Relaxed point defects in MgGa2GeN4 (I-42m)

Each is one defect in a periodic cell, named by the atoms that it adds and removes. Nearby atoms may have rearranged, and its site needn't be the most stable one. Unless it was free, the lattice is the bulk crystal's, which may come from another functional.

One interstitial Mn atom (Ga20Ge10Mg10MnN40, charge +3, atomic moments summing to 3.7 μB), loosely relaxed in r2SCAN:
81
Lattice="-4.5741 0 8.8146 -9.1482 4.5741 0 -6.8612 -6.8612 -4.4073" pbc="T T T"
N -8.092 -5.643 -3.316
N -10.215 -3.495 -3.308
Ga -13.728 -2.324 -2.251
Ga -11.441 -4.583 -2.227
Ga -6.898 -4.584 -2.24
Ga -9.157 -2.326 -2.176
Ga -11.429 0.001 -2.206
N -14.996 -1.278 -1.191
N -12.46 1.274 -1.173
N -10.379 -5.795 -1.132
N -12.516 -3.36 -1.132
N -7.928 -3.382 -1.1
N -10.366 -1.212 -1.111
N -5.768 -1.22 -1.11
N -7.917 1.226 -1.132
Mg -13.743 0.007 -0.403
Ge -11.427 -2.316 -0.057
Ge -6.874 -2.269 -0.053
Mg -9.186 -4.582 -0.021
Ge -16.029 -2.305 -0.035
Mg -9.114 0.002 -0.033
Mg -4.561 0.03 -0.027
Ge -11.422 2.311 -0.029
Ge -6.854 2.286 -0.019
N -14.968 -3.39 1.069
N -5.752 -3.39 1.066
N -10.39 -3.336 1.106
N -17.112 -1.247 1.081
N -12.555 -1.186 1.054
N -7.911 -1.241 1.098
N -3.334 -1.19 1.085
N -10.337 1.24 1.069
N -5.793 1.218 1.092
N -7.927 3.351 1.074
Mn -13.726 -0.008 2.062
Ga -11.418 -4.595 2.196
Ga -13.716 -2.523 2.178
Ga -18.322 -2.313 2.203
Ga -9.149 -2.287 2.177
Ga -4.588 -2.06 2.185
Ga -16.234 0 2.186
Ga -11.218 -0.002 2.175
Ga -6.88 0.026 2.176
Ga -2.275 0.023 2.199
Ga -9.131 2.316 2.181
N -10.204 -5.64 3.289
N -17.222 -3.502 3.276
N -12.623 -3.533 3.316
N -8.107 -3.482 3.317
N -10.194 -1.093 3.307
N -14.729 -1.029 3.285
N -5.678 -1.031 3.307
N -12.71 1.019 3.28
N -8.099 1.071 3.261
N -10.238 3.489 3.276
Mg -11.433 -6.847 4.403
Ge -13.738 -4.592 4.407
Ge -9.17 -4.579 4.425
Mg -16.03 -2.309 4.415
Mg -11.42 -2.302 4.418
Mg -6.866 -2.269 4.413
Ge -9.127 0.016 4.401
Ge -4.578 0.029 4.411
Mg -11.431 2.305 4.415
Mg -6.866 2.259 4.363
Ge -13.705 -0.007 4.629
N -10.211 -3.507 5.543
N -17.217 -1.061 5.514
N -8.068 -1.041 5.502
N -10.236 1.057 5.49
N -5.644 1.087 5.511
N -12.67 3.501 5.495
N -12.619 -1.108 5.577
N -14.801 1.102 5.55
Ga -9.131 -2.243 6.573
Ga -11.402 0.013 6.636
Ga -6.853 0.019 6.603
Ga -13.713 2.328 6.641
Ga -9.174 2.268 6.596
N -5.787 -1.19 7.701
N -7.932 1.236 7.676

One interstitial Mn atom (Ga20Ge10Mg10MnN40, charge +1, atomic moments summing to 3.7 μB), loosely relaxed in r2SCAN:
81
Lattice="-4.5741 0 8.8146 -9.1482 4.5741 0 -6.8612 -6.8612 -4.4073" pbc="T T T"
N -8.055 -5.624 -3.285
N -10.199 -3.531 -3.257
Ga -11.435 -4.595 -2.19
Ga -6.881 -4.564 -2.182
Ga -13.746 -2.336 -2.209
Ga -9.138 -2.316 -2.161
Ga -11.395 -0.007 -2.233
N -5.76 -1.151 -1.154
N -12.399 1.293 -1.224
N -10.363 -5.8 -1.104
N -12.514 -3.368 -1.108
N -7.912 -3.359 -1.063
N -14.98 -1.262 -1.135
N -10.373 -1.225 -1.1
N -7.935 1.214 -1.11
Mg -13.64 0.014 -0.379
Mg -9.175 -4.567 0.004
Ge -16.02 -2.304 0.015
Ge -11.456 -2.294 -0.007
Ge -6.808 -2.237 -0.048
Mg -9.133 -0.015 0.001
Mg -4.547 0.035 -0.019
Ge -11.403 2.316 -0.028
Ge -6.867 2.265 0.006
Mg -9.153 4.572 0.021
N -5.44 -3.124 0.806
N -14.948 -3.381 1.11
N -10.392 -3.342 1.118
N -17.2 -1.313 1.095
N -12.575 -1.191 1.094
N -7.901 -1.245 1.117
N -3.253 -1.121 1.077
N -10.366 1.221 1.091
N -5.786 1.211 1.113
N -7.938 3.334 1.103
Mn -14.142 0.079 2.006
Ga -11.411 -4.604 2.213
Ga -13.697 -2.451 2.23
Ga -18.355 -2.364 2.233
Ga -9.163 -2.28 2.195
Ga -4.497 -2.055 2.155
Ga -11.385 0.002 2.184
Ga -6.867 0.009 2.198
Ga -2.234 0.041 2.225
Ga -9.154 2.287 2.2
Ga -16.32 -0.133 2.292
N -10.219 -5.67 3.318
N -17.231 -3.53 3.311
N -12.598 -3.55 3.33
N -10.223 -1.066 3.293
N -5.642 -1.042 3.296
N -12.703 1.044 3.272
N -8.085 1.071 3.277
N -10.216 3.492 3.301
N -8.176 -3.5 3.356
N -14.702 -1.22 3.436
Ge -13.712 -4.586 4.426
Mg -11.414 -2.294 4.432
Mg -6.847 -2.307 4.378
Ge -9.143 0.014 4.392
Ge -4.568 0.008 4.421
Mg -11.449 2.283 4.388
Mg -6.867 2.266 4.398
Ge -9.2 -4.596 4.466
Mg -16.029 -2.348 4.471
Ge -13.681 -0.048 4.54
N -8.054 -1.045 5.477
N -14.775 1.063 5.513
N -10.219 1.085 5.49
N -5.632 1.079 5.516
N -12.678 3.467 5.506
N -10.219 -3.502 5.577
N -17.242 -1.081 5.552
N -12.604 -1.1 5.59
Ga -9.122 -2.23 6.584
Ga -11.407 0.036 6.615
Ga -6.847 0.008 6.6
Ga -13.73 2.284 6.623
Ga -9.158 2.274 6.612
N -5.764 -1.191 7.691
N -7.909 1.237 7.689

One interstitial Mn atom (Ga20Ge10Mg10MnN40, charge -1, atomic moments summing to 2.1 μB), loosely relaxed in r2SCAN:
81
Lattice="-4.5741 0 8.8146 -9.1482 4.5741 0 -6.8612 -6.8612 -4.4073" pbc="T T T"
N -8.068 -5.63 -3.31
N -10.232 -3.549 -3.287
Ga -11.446 -4.625 -2.211
Ga -6.863 -4.564 -2.221
Ga -13.737 -2.304 -2.2
Ga -9.187 -2.39 -2.117
Ga -11.5 -0.028 -2.106
N -10.36 -5.812 -1.117
N -12.518 -3.406 -1.139
N -7.941 -3.425 -1.077
N -10.404 -1.283 -1.088
N -14.947 -1.219 -1.139
N -5.777 -1.22 -1.124
N -7.902 1.226 -1.125
N -12.533 1.254 -1.089
Mg -13.736 0 -0.074
Mg -9.122 -0.036 -0.094
Mg -4.583 0.053 -0.082
Mg -9.161 -4.611 0.014
Ge -15.998 -2.276 -0.012
Ge -11.467 -2.347 -0.004
Ge -6.862 -2.302 -0.04
Ge -11.427 2.317 -0.015
Ge -6.865 2.285 -0.01
N -5.789 -3.348 1.046
N -12.521 -1.238 1.04
N -3.335 -1.082 0.988
N -10.267 1.228 0.979
N -14.934 -3.374 1.066
N -10.371 -3.385 1.114
N -17.09 -1.231 1.099
N -7.935 -1.234 1.075
N -5.803 1.203 1.084
N -7.924 3.359 1.095
Ga -4.584 -2.091 2.098
Ga -11.292 -0.004 2.117
Ga -11.427 -4.592 2.216
Ga -18.292 -2.297 2.199
Ga -13.718 -2.345 2.231
Ga -9.139 -2.304 2.187
Ga -16.068 0.001 2.243
Ga -6.897 0.008 2.175
Ga -2.27 0.008 2.181
Ga -9.158 2.291 2.171
Mn -13.615 0.163 2.628
N -12.339 1.426 2.914
N -10.204 -5.655 3.299
N -17.238 -3.527 3.278
N -12.635 -3.533 3.305
N -8.108 -3.501 3.311
N -14.951 -1.24 3.293
N -10.17 -1.084 3.272
N -5.671 -1.009 3.279
N -8.097 1.074 3.27
N -10.189 3.533 3.27
Mg -11.43 -6.852 4.409
Ge -13.724 -4.583 4.398
Ge -9.17 -4.563 4.421
Mg -6.76 -2.373 4.378
Mg -11.504 -2.199 4.378
Ge -9.124 -0.017 4.391
Ge -4.575 0 4.404
Mg -11.405 2.314 4.382
Mg -6.868 2.26 4.387
Mg -16.074 -2.345 4.458
Ge -13.807 -0.125 4.692
N -10.245 -3.47 5.499
N -17.257 -1.063 5.545
N -8.038 -1.091 5.483
N -10.215 1.047 5.496
N -5.634 1.075 5.512
N -12.661 3.493 5.512
N -12.668 -1.164 5.738
N -14.85 1.042 5.727
Ga -9.14 -2.276 6.584
Ga -11.416 -0.001 6.629
Ga -6.854 0 6.591
Ga -9.149 2.301 6.574
Ga -13.72 2.302 6.65
N -5.784 -1.18 7.698
N -7.923 1.247 7.653

One interstitial Mn atom (Ga20Ge10Mg10MnN40, charge +5, atomic moments summing to 1.9 μB), loosely relaxed in r2SCAN:
81
Lattice="-4.5741 0 8.8146 -9.1482 4.5741 0 -6.8612 -6.8612 -4.4073" pbc="T T T"
N -8.094 -5.641 -3.31
N -10.218 -3.489 -3.292
Ga -11.44 -4.59 -2.212
Ga -6.9 -4.595 -2.24
Ga -13.733 -2.319 -2.248
Ga -9.157 -2.335 -2.168
Ga -11.425 0.005 -2.198
N -15.001 -1.281 -1.18
N -12.448 1.278 -1.163
N -10.382 -5.793 -1.117
N -7.924 -3.396 -1.074
N -12.528 -3.344 -1.106
N -10.361 -1.201 -1.085
N -5.749 -1.238 -1.086
N -7.907 1.215 -1.119
Mg -13.759 0.026 -0.461
Ge -11.392 -2.345 -0.078
Ge -6.901 -2.243 -0.074
Mg -9.199 -4.59 0
Ge -16.035 -2.31 -0.034
Mg -9.094 0.007 -0.011
Mg -4.553 0.039 -0.013
Ge -11.408 2.317 -0.028
Ge -6.853 2.284 -0.005
N -14.985 -3.404 1.068
N -10.413 -3.313 1.138
N -17.124 -1.26 1.084
N -7.878 -1.267 1.133
N -3.318 -1.184 1.088
N -5.789 1.221 1.109
N -10.319 1.252 1.07
N -7.919 3.357 1.081
N -5.674 -3.485 1.187
N -12.632 -1.098 1.165
Mn -13.718 -0.019 2.063
Ga -11.429 -4.607 2.218
Ga -13.756 -2.592 2.199
Ga -18.333 -2.328 2.214
Ga -9.144 -2.291 2.206
Ga -4.553 -2.007 2.204
Ga -16.29 -0.035 2.208
Ga -11.148 0.032 2.197
Ga -6.864 0.037 2.201
Ga -2.268 0.034 2.213
Ga -9.116 2.328 2.19
N -14.705 -0.994 3.225
N -12.731 0.969 3.217
N -10.201 -5.639 3.295
N -17.228 -3.511 3.279
N -12.628 -3.53 3.336
N -8.103 -3.485 3.336
N -10.19 -1.097 3.322
N -5.671 -1.037 3.323
N -8.101 1.065 3.266
N -10.236 3.49 3.276
Mg -11.432 -6.848 4.411
Ge -13.748 -4.6 4.422
Ge -9.175 -4.586 4.442
Mg -16.059 -2.336 4.437
Mg -11.412 -2.31 4.431
Mg -6.859 -2.268 4.428
Ge -9.113 0.012 4.418
Ge -4.574 0.031 4.431
Mg -6.869 2.246 4.373
Mg -11.404 2.322 4.433
Ge -13.698 -0.015 4.658
N -17.207 -1.058 5.525
N -8.06 -1.043 5.515
N -10.241 1.043 5.493
N -5.643 1.087 5.523
N -12.671 3.486 5.497
N -10.207 -3.512 5.562
N -12.615 -1.118 5.59
N -14.79 1.097 5.554
Ga -9.116 -2.245 6.571
Ga -6.848 0.019 6.616
Ga -9.188 2.253 6.608
Ga -11.392 0.013 6.652
Ga -13.702 2.326 6.66
N -5.778 -1.191 7.705
N -7.934 1.238 7.682

One interstitial Mn atom (Ga20Ge10Mg10MnN40, atomic moments summing to 2.8 μB), loosely relaxed in r2SCAN:
81
Lattice="-4.5741 0 8.8146 -9.1482 4.5741 0 -6.8612 -6.8612 -4.4073" pbc="T T T"
N -8.048 -5.607 -3.318
N -10.238 -3.526 -3.312
Ga -11.434 -4.595 -2.216
Ga -6.862 -4.563 -2.208
Ga -13.726 -2.351 -2.24
Ga -9.184 -2.326 -2.2
Ga -11.432 -0.009 -2.193
N -14.975 -1.304 -1.196
N -10.349 -5.769 -1.104
N -12.507 -3.39 -1.123
N -7.975 -3.374 -1.147
N -10.384 -1.242 -1.101
N -5.778 -1.245 -1.105
N -12.481 1.242 -1.134
N -7.926 1.196 -1.127
Mg -13.692 -0.096 -0.238
Mg -4.575 0.047 -0.068
Mg -9.139 -4.573 0.009
Ge -16.018 -2.307 -0.015
Ge -11.441 -2.326 -0.004
Ge -6.879 -2.34 -0.042
Mg -9.136 -0.028 -0.021
Ge -11.441 2.297 0.008
Ge -6.867 2.266 -0.023
Mg -9.152 4.571 0.004
N -5.997 -3.684 0.841
N -3.26 -1.035 1.044
N -14.947 -3.368 1.092
N -10.356 -3.362 1.12
N -17.148 -1.304 1.096
N -12.523 -1.248 1.098
N -7.899 -1.245 1.108
N -10.349 1.213 1.08
N -5.793 1.213 1.088
N -7.938 3.323 1.081
Mn -13.82 0.587 2.135
Ga -11.415 -4.554 2.245
Ga -18.332 -2.329 2.217
Ga -13.724 -2.347 2.203
Ga -9.121 -2.309 2.203
Ga -4.508 -1.841 2.223
Ga -16.163 -0.09 2.214
Ga -11.335 -0.046 2.18
Ga -6.9 0.05 2.184
Ga -2.22 0.079 2.216
Ga -9.167 2.289 2.191
N -10.21 -5.654 3.314
N -17.235 -3.525 3.288
N -12.632 -3.494 3.32
N -8.098 -3.529 3.319
N -14.787 -1.13 3.306
N -10.165 -1.109 3.299
N -8.104 1.089 3.291
N -10.234 3.491 3.289
N -5.684 -0.886 3.357
N -12.471 0.917 3.46
Mg -6.793 -2.312 4.345
Ge -13.716 -4.568 4.4
Ge -9.158 -4.587 4.436
Mg -16.027 -2.314 4.411
Mg -11.426 -2.276 4.427
Ge -9.127 -0.012 4.409
Mg -6.863 2.273 4.409
Ge -13.728 -0.038 4.513
Ge -4.559 0.085 4.463
Mg -11.405 2.279 4.458
N -10.203 -3.5 5.537
N -17.228 -1.085 5.535
N -8.035 -1.079 5.495
N -10.19 1.036 5.545
N -12.685 3.493 5.519
N -12.66 -1.122 5.58
N -14.801 1.056 5.558
N -5.633 1.119 5.57
Ga -9.119 -2.272 6.594
Ga -11.427 -0.027 6.618
Ga -6.844 -0.002 6.613
Ga -13.736 2.279 6.628
Ga -9.141 2.285 6.604
N -5.786 -1.219 7.709
N -7.908 1.242 7.676

One interstitial Mn atom (Ga20Ge10Mg10MnN40, charge +2, atomic moments summing to 4.5 μB), loosely relaxed in r2SCAN:
81
Lattice="-4.5741 0 8.8146 -9.1482 4.5741 0 -6.8612 -6.8612 -4.4073" pbc="T T T"
N -8.089 -5.646 -3.313
N -10.22 -3.509 -3.306
Ga -11.441 -4.588 -2.224
Ga -6.897 -4.578 -2.236
Ga -13.726 -2.322 -2.242
Ga -9.158 -2.316 -2.201
Ga -11.422 0.002 -2.218
N -14.993 -1.271 -1.185
N -12.46 1.273 -1.176
N -10.376 -5.799 -1.129
N -12.51 -3.364 -1.132
N -7.937 -3.371 -1.114
N -10.364 -1.217 -1.125
N -5.78 -1.216 -1.118
N -7.923 1.223 -1.137
Mg -13.738 0.008 -0.379
Mg -9.175 -4.582 -0.024
Ge -16.026 -2.301 -0.027
Ge -11.417 -2.316 -0.05
Ge -6.883 -2.267 -0.048
Mg -9.126 0.002 -0.039
Mg -4.57 0.023 -0.027
Ge -11.422 2.309 -0.027
Ge -6.86 2.281 -0.02
N -14.966 -3.389 1.074
N -5.801 -3.354 1.074
N -10.375 -3.35 1.104
N -17.113 -1.244 1.083
N -12.503 -1.225 1.062
N -7.926 -1.228 1.096
N -3.336 -1.187 1.081
N -10.333 1.242 1.067
N -5.797 1.214 1.093
N -7.926 3.35 1.078
Mn -13.717 -0.005 2.012
Ga -11.42 -4.59 2.196
Ga -13.728 -2.485 2.191
Ga -18.317 -2.306 2.206
Ga -9.148 -2.289 2.182
Ga -4.575 -2.093 2.193
Ga -16.199 -0.011 2.199
Ga -11.239 0.009 2.185
Ga -6.882 0.02 2.179
Ga -2.276 0.015 2.2
Ga -9.134 2.313 2.185
N -10.208 -5.64 3.294
N -17.229 -3.508 3.282
N -12.629 -3.535 3.314
N -8.108 -3.487 3.317
N -14.796 -1.078 3.317
N -10.188 -1.087 3.308
N -5.673 -1.031 3.305
N -12.644 1.073 3.309
N -8.094 1.074 3.268
N -10.23 3.494 3.279
Mg -11.432 -6.851 4.403
Ge -13.736 -4.592 4.407
Ge -9.168 -4.577 4.425
Mg -16.035 -2.309 4.421
Mg -11.426 -2.294 4.409
Mg -6.864 -2.274 4.407
Ge -9.128 0.017 4.404
Ge -4.577 0.024 4.412
Mg -11.424 2.307 4.421
Mg -6.863 2.267 4.372
Ge -13.711 -0.002 4.554
N -10.216 -3.503 5.538
N -17.229 -1.061 5.524
N -8.066 -1.045 5.503
N -14.795 1.096 5.535
N -10.222 1.062 5.503
N -5.644 1.085 5.513
N -12.665 3.51 5.504
N -12.631 -1.096 5.551
Ga -9.137 -2.244 6.575
Ga -11.415 0.01 6.617
Ga -6.852 0.014 6.605
Ga -13.717 2.319 6.624
Ga -9.168 2.272 6.604
N -5.784 -1.194 7.699
N -7.931 1.229 7.682

One interstitial Mn atom (Ga20Ge10Mg10MnN40, charge +4, atomic moments summing to 2.8 μB), loosely relaxed in r2SCAN:
81
Lattice="-4.5741 0 8.8146 -9.1482 4.5741 0 -6.8612 -6.8612 -4.4073" pbc="T T T"
N -8.096 -5.641 -3.32
N -10.219 -3.489 -3.301
Ga -13.733 -2.322 -2.262
Ga -11.444 -4.579 -2.221
Ga -6.904 -4.588 -2.246
Ga -9.16 -2.33 -2.17
Ga -11.428 0.01 -2.213
N -15 -1.279 -1.195
N -12.455 1.278 -1.175
N -10.383 -5.79 -1.128
N -7.931 -3.388 -1.094
N -12.526 -3.339 -1.118
N -10.374 -1.2 -1.101
N -5.759 -1.229 -1.105
N -7.912 1.222 -1.134
Mg -13.737 0.002 -0.445
Ge -11.42 -2.313 -0.062
Ge -6.881 -2.266 -0.067
Mg -9.198 -4.579 -0.014
Ge -16.032 -2.306 -0.042
Mg -9.101 0.005 -0.029
Mg -4.56 0.035 -0.025
Ge -11.415 2.313 -0.034
Ge -6.854 2.287 -0.02
N -14.975 -3.39 1.066
N -5.733 -3.429 1.088
N -10.412 -3.314 1.12
N -17.122 -1.254 1.075
N -7.894 -1.254 1.108
N -3.326 -1.187 1.082
N -12.602 -1.126 1.117
N -10.331 1.244 1.066
N -5.791 1.225 1.098
N -7.926 3.354 1.069
Mn -13.74 0.009 2.047
Ga -11.43 -4.598 2.201
Ga -13.722 -2.551 2.176
Ga -18.331 -2.322 2.2
Ga -9.145 -2.284 2.186
Ga -4.571 -2.035 2.184
Ga -16.264 -0.019 2.188
Ga -11.182 0.002 2.175
Ga -6.873 0.031 2.179
Ga -2.274 0.031 2.201
Ga -9.125 2.321 2.179
N -12.717 0.977 3.248
N -10.206 -5.638 3.283
N -17.225 -3.504 3.27
N -12.628 -3.529 3.324
N -8.107 -3.484 3.318
N -10.19 -1.096 3.314
N -14.71 -1.003 3.254
N -5.674 -1.036 3.305
N -8.099 1.07 3.257
N -10.239 3.49 3.27
Mg -11.436 -6.846 4.4
Ge -13.747 -4.593 4.41
Ge -9.174 -4.582 4.425
Mg -16.039 -2.321 4.415
Mg -11.417 -2.304 4.423
Mg -6.862 -2.269 4.412
Ge -9.118 0.016 4.404
Ge -4.578 0.029 4.414
Mg -11.417 2.305 4.414
Mg -6.868 2.255 4.364
Ge -13.696 -0.016 4.638
N -10.209 -3.51 5.547
N -17.211 -1.059 5.51
N -8.062 -1.043 5.5
N -14.791 1.099 5.543
N -10.236 1.051 5.489
N -5.645 1.086 5.511
N -12.671 3.489 5.486
N -12.618 -1.115 5.588
Ga -9.124 -2.241 6.565
Ga -11.393 0.012 6.641
Ga -6.852 0.018 6.605
Ga -13.71 2.327 6.644
Ga -9.178 2.263 6.597
N -5.783 -1.19 7.697
N -7.934 1.237 7.675
